Relaxed structures from a DFT study of the aqueous equilibrium [Fe(C2H7NO)(H2O)5]³⁺ + C2H7NO ⇌ [Fe(C2H8NO)2(OH)2(H2O)2]³⁺ + H2O; ligand, in any protonation state: ethanolamine

They can include metastable forms and fragments. Learned potentials proposed many of the starting structures.

A dissolved species (4 C, 1 Fe, 22 H, 2 N and 6 O atoms, charge +3, sextet), relaxed in B3LYP-D4 in a continuum of water:
35
pbc="F F F"
Fe 0.291 1.221 -0.27
N 1.805 -1.519 1.623
C 0.922 -0.862 2.63
C 1.119 0.647 2.66
O 0.668 1.303 1.511
H 1.601 -1.159 0.641
H 2.797 -1.345 1.827
H 1.157 -1.284 3.616
H -0.115 -1.117 2.372
H 0.574 1.033 3.54
H 2.191 0.876 2.818
N -0.832 -2.065 -1.744
C -2.043 -1.931 -0.887
C -2.48 -0.488 -0.729
O -1.582 0.278 0.094
H -0.018 -1.484 -1.374
H -1.021 -1.753 -2.706
H -1.811 -2.378 0.089
H -2.855 -2.508 -1.352
H -2.528 0.025 -1.698
H -3.478 -0.468 -0.268
O -0.364 1.344 -2.348
O -0.813 3.094 -0.27
O 1.924 2.442 -0.866
O 1.126 -0.467 -0.769
H 1.669 -2.537 1.622
H -0.528 -3.044 -1.8
H -1.657 0.002 1.023
H -0.469 2.229 -2.732
H 0.152 0.828 -2.989
H -0.433 3.776 0.308
H -1.737 2.996 0.015
H 2.161 2.401 -1.807
H 2.751 2.303 -0.373
H 1.855 -0.389 -1.404

A dissolved species (4 C, 1 Fe, 20 H, 2 N and 5 O atoms, charge +3, sextet), relaxed in B3LYP-D4 in a continuum of water:
32
pbc="F F F"
Fe -0.225 0.37 -0.185
N 0.23 -2.71 1.971
C 0.353 -1.666 3.033
C 1.019 -0.403 2.511
O 0.234 0.248 1.553
H -0.206 -3.564 2.343
H 1.15 -2.978 1.597
H -0.66 -1.455 3.401
H 0.951 -2.092 3.849
H 1.181 0.267 3.373
H 2.01 -0.648 2.083
N 0.659 2.232 -0.734
C 0.806 2.336 -2.204
C -0.454 1.812 -2.861
O -0.686 0.503 -2.291
H 1.566 2.34 -0.271
H 0.059 2.984 -0.377
H 1.669 1.723 -2.5
H 0.991 3.374 -2.518
H -0.325 1.724 -3.949
H -1.318 2.458 -2.644
O -2.086 1.269 0.155
O -1.242 -1.541 -0.306
O 1.487 -0.663 -0.841
H -0.349 -2.385 1.172
H -1.541 0.142 -2.58
H -2.759 1.19 -0.542
H -2.53 1.064 0.995
H -2.204 -1.498 -0.162
H -1.119 -2.038 -1.134
H 1.451 -1.098 -1.71
H 1.888 -1.299 -0.225

A dissolved species (4 C, 1 Fe, 22 H, 2 N and 6 O atoms, charge +3, sextet), relaxed in B3LYP-D4 in a continuum of water:
35
pbc="F F F"
Fe 1.121 -0.71 0.267
N -2.798 -0.382 1.002
C -2.869 -0.495 -0.486
C -1.598 -1.131 -1.028
O -0.476 -0.361 -0.683
H -3.626 0.091 1.389
H -1.968 0.157 1.289
H -3.003 0.523 -0.877
H -3.751 -1.099 -0.735
H -1.506 -2.162 -0.646
H -1.701 -1.191 -2.127
N -0.386 2.304 -1.163
C 1.041 2.7 -1.346
C 1.91 2.208 -0.197
O 2.045 0.816 -0.176
H -0.489 1.253 -1.044
H -0.958 2.593 -1.966
H 1.38 2.272 -2.299
H 1.083 3.796 -1.411
H 1.493 2.57 0.763
H 2.904 2.675 -0.316
O 0.554 0.164 2.158
O 1.788 -2.066 -1.247
O 2.884 -1.501 1.267
O 0.3 -2.513 1.225
H 3.432 -0.83 1.706
H 0.243 1.082 2.096
H -0.567 -2.417 1.653
H 1.492 -1.85 -2.147
H 2.698 -2.176 1.941
H -2.733 -1.306 1.452
H -0.792 2.748 -0.329
H 2.749 -2.2 -1.305
H -0.099 -0.3 2.708
H 0.202 -3.261 0.612

A dissolved species (4 C, 1 Fe, 20 H, 2 N and 5 O atoms, charge +3, sextet), relaxed in B3LYP-D4 in a continuum of water:
32
pbc="F F F"
Fe -0.176 -0.709 0.766
N -2.175 0.013 1.003
C -2.296 1.34 0.355
C -1.099 2.182 0.741
O 0.071 1.388 0.427
H -2.837 -0.65 0.591
H -2.403 0.075 2
H -3.225 1.85 0.653
H -2.315 1.185 -0.732
H -1.097 2.408 1.819
H -1.069 3.119 0.168
N 2.049 0.444 -2.013
C 1.202 -0.503 -2.799
C -0.222 -0.578 -2.266
O -0.287 -1.147 -0.988
H 2.164 0.131 -1.031
H 1.641 1.389 -1.991
H 1.692 -1.485 -2.762
H 1.186 -0.147 -3.837
H -0.802 -1.196 -2.972
H -0.67 0.432 -2.254
O -0.486 -2.624 1.467
O 0.08 -0.255 2.871
O 1.981 -0.743 0.713
H 0.876 1.798 0.784
H 2.988 0.525 -2.424
H -0.306 -3.383 0.886
H -0.246 -2.885 2.372
H 0.846 -0.666 3.305
H 0.116 0.686 3.111
H 2.452 -0.372 1.479
H 2.368 -1.622 0.558

A dissolved species (4 C, 1 Fe, 22 H, 2 N and 6 O atoms, charge +3, sextet), relaxed in B3LYP-D4 in a continuum of water:
35
pbc="F F F"
Fe 0.288 -0.147 1.099
N -1.662 2.267 -0.962
C -2.794 1.29 -1.059
C -2.397 -0.091 -0.572
O -1.799 -0.067 0.734
H -1.729 2.826 -0.103
H -0.714 1.795 -0.918
H -3.098 1.215 -2.111
H -3.635 1.696 -0.481
H -3.288 -0.736 -0.559
H -1.645 -0.541 -1.231
N 2.105 -0.608 -2.031
C 1.464 -1.954 -1.967
C 1.384 -2.475 -0.539
O 0.48 -1.754 0.25
H 3.074 -0.642 -1.691
H 2.136 -0.259 -2.996
H 2.059 -2.643 -2.583
H 0.461 -1.861 -2.403
H 1.066 -3.53 -0.591
H 2.391 -2.456 -0.079
O -0.142 -1.087 2.98
O -0.107 1.614 2.352
O 2.307 -0.076 1.814
O 0.729 1.045 -0.376
H -0.473 -1.998 2.92
H 2.417 -0.346 2.741
H 1.581 0.103 -1.438
H 0.538 1.783 3.058
H 1.24 1.827 -0.112
H -1.669 2.927 -1.748
H -0.171 2.445 1.853
H 2.741 0.79 1.738
H -2.403 0.275 1.414
H -0.735 -0.626 3.597

A dissolved species (4 C, 1 Fe, 22 H, 2 N and 6 O atoms, charge +3, sextet), relaxed in B3LYP-D4 in a continuum of water:
35
pbc="F F F"
Fe 0.882 -0.012 0.371
N 0.678 2.167 0.593
C 0.186 3.069 -0.48
C -1.32 3.055 -0.647
O -1.782 1.765 -1.093
H 0.123 2.331 1.44
H 1.624 2.47 0.846
H 0.468 4.108 -0.244
H 0.683 2.797 -1.422
H -1.815 3.305 0.307
H -1.593 3.817 -1.392
N -1.675 -2.849 0.075
C -0.494 -3.291 -0.725
C 0.804 -3.13 0.054
O 1.101 -1.8 0.342
H -2.548 -2.972 -0.453
H -1.767 -3.392 0.945
H -0.641 -4.348 -0.984
H -0.48 -2.693 -1.644
H 1.615 -3.57 -0.554
H 0.751 -3.706 0.997
O -1.244 -0.091 0.767
O 2.856 0.349 -0.271
O 1.326 0.068 2.437
O 0.261 0.109 -1.669
H -2.671 1.847 -1.474
H -1.604 -1.842 0.337
H -1.491 0.114 1.684
H -1.706 0.57 0.185
H 3.462 -0.408 -0.212
H 3.364 1.13 0.004
H 1.337 -0.798 2.879
H 0.878 0.679 3.047
H -0.517 0.708 -1.777
H 0.95 0.445 -2.265

A dissolved species (4 C, 1 Fe, 20 H, 2 N and 5 O atoms, charge +3, sextet), relaxed in B3LYP-D4 in a continuum of water:
32
pbc="F F F"
Fe 1.272 0.652 0.181
N -1.814 0.608 -1.928
C -2.214 0.928 -0.528
C -1.602 2.221 -0.041
O -0.162 2.182 -0.138
H -2.358 -0.185 -2.291
H -1.964 1.4 -2.567
H -3.307 1.021 -0.488
H -1.913 0.077 0.096
H -1.952 3.07 -0.647
H -1.9 2.378 1.006
N -0.365 -2.509 -0.307
C 0.193 -2.619 1.074
C -0.147 -1.412 1.935
O 0.5 -0.23 1.548
H -0.172 -3.361 -0.847
H 0.052 -1.695 -0.83
H 1.28 -2.742 0.979
H -0.23 -3.522 1.534
H 0.143 -1.654 2.972
H -1.241 -1.244 1.93
O 3.202 -0.194 -0.002
O 0.758 -0.229 -1.417
O 2.417 2.184 0.999
H 0.194 3.084 -0.186
H -1.386 -2.385 -0.291
H 3.217 -1.098 -0.358
H 3.754 -0.209 0.799
H 1.414 -0.336 -2.124
H -0.797 0.33 -1.951
H 3.16 2.541 0.483
H 1.967 2.945 1.404

A dissolved species (4 C, 1 Fe, 22 H, 2 N and 6 O atoms, charge +3, sextet), relaxed in B3LYP-D4 in a continuum of water:
35
pbc="F F F"
Fe -0.76 -1.243 0.58
N 1.435 1.761 1.162
C 2.392 0.832 1.826
C 2.468 -0.512 1.128
O 1.278 -1.305 1.286
H 1.711 1.954 0.19
H 1.402 2.664 1.652
H 3.385 1.3 1.812
H 2.072 0.714 2.87
H 3.316 -1.076 1.54
H 2.632 -0.388 0.049
N -1.514 2.012 -1.282
C -0.485 1.582 -2.271
C -0.463 0.076 -2.455
O 0.098 -0.614 -1.325
H -1.379 1.532 -0.347
H -1.477 3.027 -1.13
H 0.489 1.947 -1.917
H -0.715 2.065 -3.23
H 0.137 -0.163 -3.344
H -1.476 -0.32 -2.598
O -1.327 -2.109 2.119
O -1.039 0.606 1.001
O -2.589 -1.314 -0.517
O -0.448 -3.182 -0.309
H -0.167 -3.883 0.302
H -1.58 -1.56 2.879
H -3.014 -2.188 -0.54
H -1.593 0.782 1.778
H 0.453 1.364 1.141
H -2.462 1.791 -1.612
H -3.265 -0.695 -0.197
H 0.171 -3.21 -1.056
H 1.065 -0.57 -1.369
H 1.248 -1.678 2.182

A dissolved species (4 C, 1 Fe, 20 H, 2 N and 5 O atoms, charge +3, sextet), relaxed in B3LYP-D4 in a continuum of water:
32
pbc="F F F"
Fe 0.071 0.432 -0.418
N 1.015 1.072 -2.223
C 2.335 1.684 -1.943
C 3.049 0.849 -0.902
O 2.107 0.686 0.184
H 1.117 0.251 -2.829
H 0.408 1.729 -2.72
H 2.945 1.755 -2.856
H 2.16 2.699 -1.56
H 3.317 -0.144 -1.296
H 3.951 1.357 -0.535
N -2.839 -1.671 0.674
C -2.386 -1.387 2.067
C -0.879 -1.271 2.182
O -0.364 -0.062 1.586
H -3.865 -1.695 0.62
H -2.496 -0.949 -0.011
H -2.876 -0.46 2.393
H -2.733 -2.212 2.704
H -0.37 -2.105 1.681
H -0.602 -1.275 3.245
O -0.176 2.424 0.157
O -1.651 0.186 -1.047
O 0.619 -1.559 -0.757
H 2.449 0.079 0.862
H -2.498 -2.585 0.348
H -0.588 0.709 2.134
H -1.069 2.713 0.416
H 0.44 2.791 0.814
H -1.852 0.106 -1.993
H -0.096 -2.217 -0.734
H 1.357 -1.929 -0.244

A dissolved species (4 C, 1 Fe, 22 H, 2 N and 6 O atoms, charge +3, sextet), relaxed in B3LYP-D4 in a continuum of water:
35
pbc="F F F"
Fe -1.045 -0.646 0.506
N 2.157 0.855 1.723
C 1.842 -0.293 2.62
C 1.803 -1.608 1.874
O 0.901 -1.541 0.751
H 2.387 1.694 2.27
H 1.305 1.079 1.145
H 2.615 -0.357 3.395
H 0.879 -0.069 3.097
H 1.479 -2.394 2.572
H 2.8 -1.861 1.484
N -0.461 2.432 -1.689
C 0.077 1.533 -2.748
C -0.571 0.162 -2.72
O -0.216 -0.592 -1.552
H -0.395 1.99 -0.725
H 0.047 3.325 -1.67
H 1.162 1.453 -2.593
H -0.104 2.005 -3.723
H -0.255 -0.393 -3.616
H -1.666 0.236 -2.725
O -1.692 -1.037 2.197
O -0.387 1.14 0.709
O -2.884 -0.02 -0.358
O -1.681 -2.584 -0.175
H -1.611 -3.309 0.468
H -1.538 -0.388 2.902
H -3.251 -0.61 -1.038
H -0.789 1.637 1.439
H 2.956 0.664 1.104
H -1.452 2.653 -1.856
H -2.886 0.869 -0.749
H -1.261 -2.904 -0.991
H 0.739 -0.771 -1.553
H 0.993 -2.352 0.224

A dissolved species (4 C, 1 Fe, 22 H, 2 N and 6 O atoms, charge +3, sextet), relaxed in B3LYP-D4 in a continuum of water:
35
pbc="F F F"
Fe -0.167 -0.845 0.906
N -2.069 0.349 -1.952
C -2.071 1.623 -1.175
C -2.165 1.376 0.324
O -1.019 0.769 0.849
H -2.936 -0.182 -1.798
H -2.005 0.534 -2.961
H -1.146 2.16 -1.424
H -2.93 2.221 -1.508
H -2.317 2.357 0.808
H -3.058 0.758 0.542
N 1.744 0.918 -1.748
C 2.823 1.113 -0.738
C 2.282 1.251 0.672
O 1.753 0.02 1.195
H 1.131 1.742 -1.803
H 1.127 0.083 -1.521
H 3.374 2.026 -1.004
H 3.507 0.257 -0.812
H 3.096 1.589 1.329
H 1.464 1.982 0.719
O 0.925 -2.703 1.265
O 0.048 -1.087 -1.004
O -0.36 -1.004 3.046
O -1.979 -2.003 0.883
H -1.982 -2.732 0.241
H 0.397 -1.362 3.539
H 0.475 -3.376 1.803
H -1.256 -0.273 -1.681
H 2.142 0.775 -2.685
H 0.281 -1.972 -1.324
H 1.238 -3.166 0.471
H -0.586 -0.166 3.481
H 2.463 -0.63 1.329
H -2.223 -2.4 1.736

A dissolved species (4 C, 1 Fe, 22 H, 2 N and 6 O atoms, charge +3, sextet), relaxed in B3LYP-D4 in a continuum of water:
35
pbc="F F F"
Fe 0.839 0.333 0.891
N -1.836 2.866 0.297
C -2.769 1.72 0.103
C -2.075 0.504 -0.479
O -1.171 -0.116 0.452
H -1.485 3.217 -0.604
H -2.309 3.65 0.763
H -3.215 1.483 1.079
H -3.568 2.043 -0.579
H -2.834 -0.234 -0.773
H -1.476 0.768 -1.36
N 0.526 -1.194 -2.551
C 1.005 -2.485 -1.981
C 0.588 -2.664 -0.534
O 1.253 -1.754 0.356
H 0.857 -0.364 -1.977
H 0.858 -1.072 -3.515
H 0.584 -3.301 -2.584
H 2.099 -2.505 -2.079
H 0.817 -3.694 -0.227
H -0.488 -2.49 -0.406
O 1.31 0.793 -0.877
O 0.324 -0.67 2.742
O 2.838 0.242 1.585
O 0.38 2.002 1.646
H -1.652 -0.505 1.202
H -0.501 -1.157 -2.579
H 2.198 -1.968 0.418
H 1.186 1.724 -1.12
H 0.412 -0.142 3.552
H 0.761 -1.519 2.919
H 3.469 0.804 1.104
H 2.975 0.425 2.53
H -0.989 2.597 0.88
H 1.086 2.664 1.706

A dissolved species (4 C, 1 Fe, 22 H, 2 N and 6 O atoms, charge +3, sextet), relaxed in B3LYP-D4 in a continuum of water:
35
pbc="F F F"
Fe 0.95 -0.431 0.96
N -2.615 -0.864 -1.976
C -2.816 -1.463 -0.621
C -1.991 -0.713 0.412
O -0.637 -0.74 0.061
H -3.121 -1.386 -2.704
H -1.616 -0.863 -2.228
H -2.507 -2.515 -0.69
H -3.887 -1.41 -0.388
H -2.351 0.331 0.484
H -2.169 -1.19 1.392
N 0.363 1.801 -1.806
C 0.533 2.888 -0.793
C 0.187 2.41 0.611
O 1.075 1.427 1.073
H 0.557 2.147 -2.755
H -0.596 1.432 -1.805
H 1.577 3.223 -0.852
H -0.129 3.714 -1.085
H -0.858 2.047 0.624
H 0.235 3.296 1.269
O 0.106 -0.667 2.909
O 2.002 -0.48 -0.953
O 2.923 -0.456 1.923
O 1.285 -2.602 1.087
H 3.574 -1.125 1.653
H 0.146 -1.57 3.265
H 2.189 -2.955 1.068
H 1.913 -1.309 -1.455
H 3.382 0.398 1.856
H -2.94 0.113 -2.013
H 1.002 1.002 -1.629
H 2.955 -0.298 -0.904
H 0.485 -0.093 3.596
H 0.794 -3.102 0.414

A dissolved species with 12 outer waters (4 C, 1 Fe, 46 H, 2 N and 18 O atoms, charge +3, sextet), relaxed in B3LYP-D4 in a continuum of water:
71
pbc="F F F"
Fe -0.128 0.485 1.293
N -2.654 1.08 -1.159
C -2.763 2.41 -0.498
C -2.597 2.314 1.012
O -1.313 1.919 1.417
H -3.304 0.393 -0.72
H -2.886 1.144 -2.156
H -1.995 3.063 -0.936
H -3.754 2.824 -0.727
H -2.815 3.315 1.423
H -3.354 1.622 1.424
N 1.465 2.525 -1.47
C 2.428 2.958 -0.422
C 1.792 3.064 0.953
O 1.528 1.785 1.539
H 0.83 3.288 -1.733
H 0.866 1.705 -1.15
H 2.839 3.934 -0.716
H 3.25 2.228 -0.403
H 2.473 3.618 1.614
H 0.835 3.603 0.909
O 1.323 -1.164 1.382
O -0.046 0.446 -0.643
O -0.095 0.224 3.402
O -1.578 -1.101 1.29
H -1.591 -1.522 0.387
H 0.756 -0.055 3.839
H 0.985 -1.795 2.061
H -1.668 0.715 -1.075
H 1.969 2.204 -2.32
H 0.339 -0.338 -1.061
H 1.312 -1.704 0.538
H -0.338 1.086 3.819
H 2.373 1.321 1.783
H -1.266 -1.816 1.896
O -4.294 -0.639 0.49
H -3.49 -0.865 0.998
H -4.615 -1.486 0.144
O -1.142 -1.067 -3.481
H -1.408 -0.145 -3.618
H -1.485 -1.564 -4.266
O -0.192 -2.992 2.733
H 0.141 -3.769 2.215
H -0.249 -3.277 3.657
O 3.512 0.15 2.247
H 4.394 0.074 1.853
H 2.94 -0.527 1.814
O -2.031 -2.563 -5.581
H -2.956 -2.402 -5.829
H -1.53 -2.413 -6.398
O -1.598 -2.315 -1.111
H -2.24 -3.03 -1.235
H -1.548 -1.828 -1.972
O 0.975 -4.818 1.078
H 0.446 -5.543 0.711
H 1.126 -4.204 0.327
O 1.612 -1.431 -3.122
H 0.666 -1.242 -3.311
H 2.072 -0.569 -3.207
O 2.219 -0.375 4.638
H 2.322 -1.306 4.888
H 2.868 -0.23 3.914
O 2.917 1.087 -3.48
H 3.863 1.042 -3.264
H 2.891 1.331 -4.419
O -0.899 2.787 3.979
H -0.144 3.391 4.06
H -1.045 2.688 3.008
O 1.105 -2.725 -0.766
H 0.126 -2.692 -0.886
H 1.456 -2.315 -1.596

A dissolved species with 12 outer waters (4 C, 1 Fe, 46 H, 2 N and 18 O atoms, charge +3, sextet), relaxed in B3LYP-D4 in a continuum of water:
71
pbc="F F F"
Fe 0.482 0.495 0.599
N -2.003 3.201 0.012
C -3.018 2.136 -0.213
C -2.388 0.862 -0.744
O -1.546 0.234 0.225
H -1.514 3.464 -0.867
H -2.429 4.045 0.409
H -3.53 1.949 0.74
H -3.751 2.512 -0.941
H -3.19 0.165 -1.019
H -1.785 1.065 -1.639
N 0.106 -1.205 -2.804
C 0.474 -2.469 -2.116
C -0.041 -2.511 -0.689
O 0.663 -1.612 0.173
H 0.405 -0.365 -2.244
H 0.56 -1.149 -3.737
H 0.042 -3.304 -2.686
H 1.568 -2.566 -2.133
H 0.071 -3.532 -0.299
H -1.103 -2.241 -0.649
O 0.905 0.91 -1.224
O 0.006 -0.223 2.551
O 2.541 0.358 1.163
O 0.266 2.294 1.252
H -2.036 -0.494 0.716
H -0.927 -1.167 -2.951
H 1.51 -2.018 0.479
H 0.521 1.754 -1.544
H 0.123 0.462 3.245
H 0.428 -1.06 2.875
H 3.088 0.832 0.49
H 2.757 0.768 2.054
H -1.225 2.879 0.651
H 0.897 2.926 0.845
O 1.467 -1.064 -5.339
H 0.992 -0.539 -6.002
H 1.588 -1.93 -5.759
O -2.856 -1.73 1.323
H -3.514 -1.483 1.991
H -2.276 -2.422 1.747
O -1.279 -3.652 2.334
H -1.693 -4.177 3.036
H -0.431 -3.328 2.717
O -2.693 -1.449 -3.285
H -3.155 -0.603 -3.38
H -3.099 -1.871 -2.488
O 2.971 -2.348 1.322
H 3.151 -1.381 1.291
H 3.734 -2.796 0.929
O 1.087 -2.587 3.285
H 1.396 -2.739 4.191
H 1.877 -2.659 2.702
O 0.498 2.133 3.87
H -0.02 2.741 4.417
H 0.353 2.388 2.913
O -0.001 3.516 -1.975
H 0.746 3.872 -1.439
H 0.11 3.877 -2.867
O 2.039 3.985 -0.2
H 2.728 3.344 -0.489
H 2.506 4.793 0.059
O 3.431 1.738 -0.989
H 2.557 1.378 -1.303
H 4.09 1.519 -1.664
O -3.749 -2.74 -1.106
H -4.717 -2.776 -1.091
H -3.49 -2.382 -0.224
O 3.106 1.448 3.513
H 2.217 1.745 3.823
H 3.399 0.789 4.16
